Relaxed structures from a DFT study of Si on Ge's site in GeO2 (P3121)

They can include metastable forms and reference structures, such as a clean host or a free molecule. Learned potentials proposed many of the starting structures, and made any amorphous part.

A periodic cell (Ge41O84Si), relaxed in HSE06:
126
Lattice="-2.533 4.3873 -11.3955 12.6649 -4.3873 0 -10.1319 -8.7745 0" pbc="T T T"
Ge 1.364 -6.394 -11.386
Ge -6.225 -2.01 -11.393
Ge 1.394 2.395 -11.392
O -4.291 -4.848 -10.852
O -6.837 -0.476 -10.85
O -1.767 -0.465 -10.866
O 8.358 -0.467 -10.863
O 0.742 -4.867 -10.837
O -9.358 -4.85 -10.848
O 3.334 -0.464 -10.843
O -3.797 -7.484 -10.049
O 1.278 -7.488 -10.033
O -6.314 -3.102 -10.037
O -1.251 -3.083 -10.034
O 3.819 -3.097 -10.042
O -3.778 1.298 -10.046
O 1.334 1.311 -10.029
Ge -10.355 -4.392 -9.495
Ge -5.276 -4.385 -9.491
Ge -0.237 -4.381 -9.479
Ge 4.841 -4.391 -9.494
Ge -2.753 0.003 -9.508
Ge 2.354 0.015 -9.483
Ge 7.368 0 -9.507
O -3.776 -1.291 -8.962
O 6.348 -1.298 -8.961
O -1.241 3.081 -8.957
O -6.277 -5.69 -8.934
O 3.813 -5.682 -8.949
O -1.282 -5.647 -8.908
O 1.314 -1.271 -8.946
O -1.779 -8.299 -8.154
O -1.76 0.459 -8.151
O -9.375 -3.92 -8.134
O -4.286 -3.912 -8.14
O 0.773 -3.903 -8.142
O 5.833 -3.922 -8.141
O 3.349 0.474 -8.125
Ge -6.201 -6.761 -7.561
Ge -1.218 -6.761 -7.57
Ge 3.898 -6.772 -7.592
Ge -3.674 -2.378 -7.605
Ge 1.387 -2.372 -7.598
Ge 6.445 -2.386 -7.603
Ge -1.151 1.991 -7.601
O -7.133 -2.623 -7.052
O -2.043 -2.618 -7.056
O 3.018 -2.62 -7.052
O 8.079 -2.627 -7.064
O 0.479 1.75 -7.053
O 0.41 -7.001 -7.012
O -4.595 -6.961 -6.939
O -4.581 -1.763 -6.25
O -2.195 -6.191 -6.249
O 2.983 -6.151 -6.247
O -7.138 -6.129 -6.237
O 5.552 -1.761 -6.243
O 10.615 -1.778 -6.244
O 0.487 -1.748 -6.242
Ge -8.766 -6.389 -5.694
Si -3.704 -6.411 -5.697
Ge 1.354 -6.383 -5.687
Ge 6.454 -6.403 -5.704
Ge -1.146 -1.989 -5.699
Ge 3.919 -1.998 -5.697
Ge 8.98 -2.011 -5.705
O -1.739 -9.246 -5.163
O 3.279 -9.245 -5.154
O -1.761 -0.457 -5.158
O -4.269 -4.996 -5.142
O 5.85 -4.875 -5.141
O 0.759 -4.842 -5.148
O 3.312 -0.464 -5.147
O -3.735 -7.464 -4.459
O -6.27 -3.142 -4.379
O -8.846 -7.482 -4.339
O 1.281 -7.47 -4.327
O -1.242 -3.074 -4.338
O 3.829 -3.098 -4.349
O 8.877 -3.102 -4.35
Ge -2.755 -8.752 -3.839
Ge 2.302 -8.771 -3.792
Ge -5.254 -4.436 -3.823
Ge -0.221 -4.368 -3.788
Ge 4.855 -4.387 -3.798
Ge 9.908 -4.388 -3.802
Ge 2.315 0.001 -3.796
O 3.829 -5.678 -3.251
O 8.888 -5.687 -3.262
O 1.296 -1.298 -3.254
O 6.343 -1.259 -3.278
O 1.276 -10.062 -3.243
O -6.313 -5.686 -3.244
O -1.246 -5.661 -3.249
O -1.791 -8.28 -2.467
O -4.26 -3.942 -2.479
O 5.843 -3.894 -2.45
O -6.836 -8.308 -2.433
O 3.304 -8.306 -2.444
O 0.776 -3.913 -2.435
O 10.895 -3.918 -2.445
Ge 1.372 -11.161 -1.895
Ge -6.232 -6.773 -1.887
Ge -1.163 -6.762 -1.903
Ge 3.911 -6.772 -1.898
Ge -3.68 -2.403 -1.917
Ge 1.386 -2.379 -1.89
Ge 6.445 -2.351 -1.922
O 3.006 -11.402 -1.353
O -4.595 -7.015 -1.354
O 0.467 -7.021 -1.355
O 5.545 -7.005 -1.356
O -2.046 -2.63 -1.367
O 8.078 -2.595 -1.376
O 3.015 -2.627 -1.34
O -4.582 -10.508 -0.56
O 8.085 -6.178 -0.556
O 0.478 -10.546 -0.531
O 3.005 -6.153 -0.545
O -7.134 -6.148 -0.533
O -2.061 -6.15 -0.541
O 0.478 -1.75 -0.542
Ge -1.162 -10.773 -0.004
Ge 1.371 -6.391 -0.004
Ge 6.452 -6.392 -0.001
Ge -1.157 -1.999 -0.008

A periodic cell (Ge41O84Si), relaxed in DD-r2SCAN (33.9% exact exchange):
126
Lattice="-2.4979 4.3265 -11.2657 12.4895 -4.3265 0 -9.9916 -8.653 0" pbc="T T T"
Ge 1.351 -6.292 -11.256
Ge -6.133 -1.969 -11.264
Ge 1.381 2.375 -11.262
O -9.239 -4.766 -10.731
O -4.244 -4.766 -10.736
O 0.722 -4.783 -10.72
O -6.754 -0.453 -10.735
O -1.753 -0.442 -10.748
O 3.277 -0.441 -10.726
O 8.232 -0.445 -10.747
O -3.756 -7.366 -9.926
O 1.247 -7.37 -9.912
O -6.24 -3.043 -9.916
O -1.245 -3.025 -9.911
O 3.753 -3.039 -9.92
O -3.739 1.295 -9.924
O 1.301 1.308 -9.909
Ge -10.231 -4.333 -9.386
Ge -5.223 -4.325 -9.384
Ge -0.251 -4.322 -9.37
Ge 4.755 -4.333 -9.387
Ge -2.734 0.002 -9.399
Ge 2.302 0.014 -9.374
Ge 7.247 -0.003 -9.4
O 3.747 -5.621 -8.855
O -3.737 -1.291 -8.866
O 1.283 -1.271 -8.851
O 6.247 -1.299 -8.867
O -1.236 3.02 -8.862
O -6.206 -5.627 -8.839
O -1.276 -5.588 -8.814
O -1.767 -8.204 -8.052
O -9.257 -3.885 -8.033
O -4.237 -3.877 -8.041
O 0.752 -3.868 -8.04
O 5.741 -3.887 -8.041
O -1.746 0.433 -8.05
O 3.288 0.451 -8.024
Ge -6.111 -6.681 -7.475
Ge -1.195 -6.685 -7.483
Ge 3.85 -6.694 -7.506
Ge -3.616 -2.362 -7.518
Ge 1.374 -2.354 -7.511
Ge 6.362 -2.37 -7.517
Ge -1.129 1.947 -7.514
O -7.016 -2.589 -6.979
O -1.997 -2.584 -6.983
O 2.994 -2.584 -6.979
O 7.985 -2.594 -6.992
O 0.491 1.724 -6.979
O -4.513 -6.869 -6.874
O 0.423 -6.906 -6.941
O -2.142 -6.105 -6.164
O 2.959 -6.065 -6.168
O -7.022 -6.043 -6.156
O 10.486 -1.754 -6.165
O -4.499 -1.741 -6.171
O 0.497 -1.724 -6.163
O 5.493 -1.736 -6.166
Ge -8.639 -6.286 -5.628
Si -3.647 -6.311 -5.632
Ge 1.342 -6.281 -5.623
Ge 6.371 -6.302 -5.639
Ge 3.872 -1.956 -5.632
Ge 8.862 -1.972 -5.64
Ge -1.124 -1.949 -5.634
O -1.726 -9.102 -5.113
O 3.222 -9.101 -5.101
O -4.222 -4.906 -5.096
O 0.735 -4.759 -5.098
O 5.758 -4.791 -5.091
O -1.749 -0.435 -5.107
O 3.257 -0.44 -5.095
O -3.699 -7.345 -4.394
O -8.737 -7.364 -4.282
O 1.25 -7.351 -4.27
O -6.197 -3.083 -4.319
O -1.238 -3.015 -4.281
O 3.764 -3.038 -4.292
O 8.741 -3.044 -4.293
Ge -2.733 -8.632 -3.794
Ge -5.201 -4.377 -3.78
Ge 4.77 -4.327 -3.754
Ge 9.752 -4.329 -3.758
Ge 2.263 0 -3.753
Ge 2.25 -8.65 -3.747
Ge -0.237 -4.308 -3.745
O 1.245 -9.94 -3.213
O -6.239 -5.628 -3.216
O -1.241 -5.6 -3.218
O 3.764 -5.618 -3.222
O 8.752 -5.627 -3.232
O 1.265 -1.298 -3.225
O 6.244 -1.26 -3.248
O -6.755 -8.213 -2.396
O -1.774 -8.185 -2.431
O 3.246 -8.209 -2.407
O -4.215 -3.907 -2.442
O 0.755 -3.878 -2.4
O 5.751 -3.859 -2.414
O 10.734 -3.883 -2.41
Ge 1.359 -11.022 -1.873
Ge -6.141 -6.696 -1.865
Ge -1.139 -6.685 -1.881
Ge 3.863 -6.694 -1.876
Ge -3.624 -2.386 -1.895
Ge 1.373 -2.362 -1.869
Ge 6.363 -2.335 -1.899
O -2.001 -2.597 -1.359
O 7.984 -2.564 -1.366
O 2.981 -11.246 -1.344
O -4.515 -6.921 -1.346
O 0.479 -6.926 -1.345
O 5.485 -6.91 -1.347
O 2.992 -2.591 -1.333
O -4.5 -10.363 -0.545
O 0.489 -10.401 -0.517
O -7.018 -6.063 -0.519
O -2.015 -6.065 -0.527
O 2.982 -6.067 -0.53
O 7.99 -6.092 -0.542
O 0.489 -1.726 -0.53
Ge -1.14 -10.611 -0.002
Ge 1.36 -6.289 -0.003
Ge 6.37 -6.29 0
Ge -1.135 -1.959 -0.008

A periodic cell (Ge41O84Si), relaxed in r2SCAN:
126
Lattice="-2.4937 4.3191 -11.3492 12.4683 -4.3191 0 -9.9746 -8.6383 0" pbc="T T T"
Ge 1.354 -6.272 -11.34
Ge 1.382 2.379 -11.346
O -1.749 -0.401 -10.852
O -9.223 -4.716 -10.834
O -4.235 -4.715 -10.839
O 0.723 -4.732 -10.826
O -6.742 -0.41 -10.842
O 3.271 -0.398 -10.83
O 8.22 -0.404 -10.849
O -3.783 -7.333 -9.971
O 1.207 -7.337 -9.961
O -6.267 -3.018 -9.968
O -1.275 -2.999 -9.958
O 3.709 -3.014 -9.97
O -3.77 1.311 -9.974
O 1.259 1.325 -9.957
Ge -10.225 -4.325 -9.456
Ge -5.225 -4.317 -9.454
Ge 4.737 -4.325 -9.458
Ge -2.739 0 -9.468
Ge 7.227 -0.004 -9.468
Ge -0.258 -4.316 -9.439
Ge 2.287 0.015 -9.443
O -3.768 -1.308 -8.954
O 6.201 -1.317 -8.956
O -1.272 2.996 -8.953
O -6.233 -5.637 -8.93
O -1.308 -5.599 -8.905
O 3.704 -5.631 -8.946
O 1.243 -1.287 -8.94
O -1.762 -8.233 -8.085
O -9.243 -3.918 -8.068
O -4.232 -3.912 -8.075
O 0.757 -3.905 -8.076
O 5.733 -3.922 -8.077
O -1.742 0.39 -8.086
O 3.285 0.411 -8.059
Ge 3.848 -6.691 -7.562
Ge -3.606 -2.368 -7.573
Ge 1.377 -2.359 -7.566
Ge 6.357 -2.375 -7.573
Ge -1.122 1.934 -7.571
Ge -6.097 -6.675 -7.53
Ge -1.185 -6.683 -7.537
O -6.969 -2.606 -7.058
O -1.958 -2.606 -7.058
O 3.025 -2.6 -7.055
O 8.007 -2.613 -7.067
O 0.525 1.7 -7.057
O 0.461 -6.919 -7.02
O -4.474 -6.868 -6.942
O 0.53 -10.37 -6.186
O -2.106 -6.076 -6.186
O -6.978 -6.006 -6.178
O 2.991 -6.031 -6.189
O -4.456 -1.722 -6.188
O 0.531 -1.702 -6.183
O 5.52 -1.712 -6.187
Ge -8.622 -6.266 -5.671
Si -3.633 -6.288 -5.673
Ge 1.346 -6.263 -5.665
Ge 6.364 -6.283 -5.681
Ge 8.853 -1.961 -5.682
Ge -1.118 -1.939 -5.676
Ge 3.871 -1.943 -5.673
O -1.716 -9.046 -5.173
O 3.215 -9.043 -5.163
O -4.214 -4.861 -5.157
O 0.73 -4.712 -5.164
O 5.749 -4.74 -5.156
O -1.746 -0.396 -5.169
O 3.254 -0.397 -5.157
O -3.718 -7.31 -4.409
O -8.761 -7.332 -4.291
O 1.213 -7.316 -4.275
O -6.228 -3.058 -4.325
O -1.274 -2.993 -4.288
O 3.721 -3.013 -4.299
O 8.69 -3.021 -4.3
Ge -2.736 -8.617 -3.822
Ge 2.236 -8.635 -3.774
Ge -5.204 -4.368 -3.809
Ge -0.247 -4.303 -3.773
Ge 4.752 -4.319 -3.783
Ge 9.725 -4.323 -3.786
Ge 2.248 0.001 -3.781
O 1.204 -9.941 -3.26
O -6.265 -5.64 -3.267
O -1.275 -5.612 -3.267
O 3.724 -5.629 -3.272
O 8.698 -5.636 -3.279
O 1.226 -1.316 -3.275
O 6.198 -1.275 -3.294
O -6.744 -8.24 -2.39
O -1.769 -8.214 -2.422
O 3.243 -8.237 -2.4
O -4.21 -3.941 -2.434
O 0.758 -3.914 -2.397
O 5.744 -3.892 -2.408
O 10.718 -3.919 -2.404
Ge 1.361 -11.012 -1.887
Ge -6.126 -6.693 -1.88
Ge -1.131 -6.683 -1.894
Ge 3.863 -6.691 -1.89
Ge -3.615 -2.39 -1.907
Ge 1.376 -2.367 -1.885
Ge 6.357 -2.338 -1.912
O 3.011 -11.247 -1.38
O -4.471 -6.929 -1.385
O 0.515 -6.938 -1.377
O 5.514 -6.918 -1.384
O -1.964 -2.615 -1.392
O 3.022 -2.609 -1.368
O 8.005 -2.582 -1.398
O 0.523 -10.364 -0.495
O -4.458 -10.324 -0.523
O 8.012 -6.058 -0.519
O -6.971 -6.03 -0.5
O -1.976 -6.032 -0.507
O 3.015 -6.034 -0.51
O 0.522 -1.704 -0.511
Ge -1.133 -10.585 0
Ge -3.624 -6.275 -0.001
Ge 1.365 -6.271 -0.002
Ge 6.363 -6.27 0.001
Ge -1.129 -1.949 -0.008
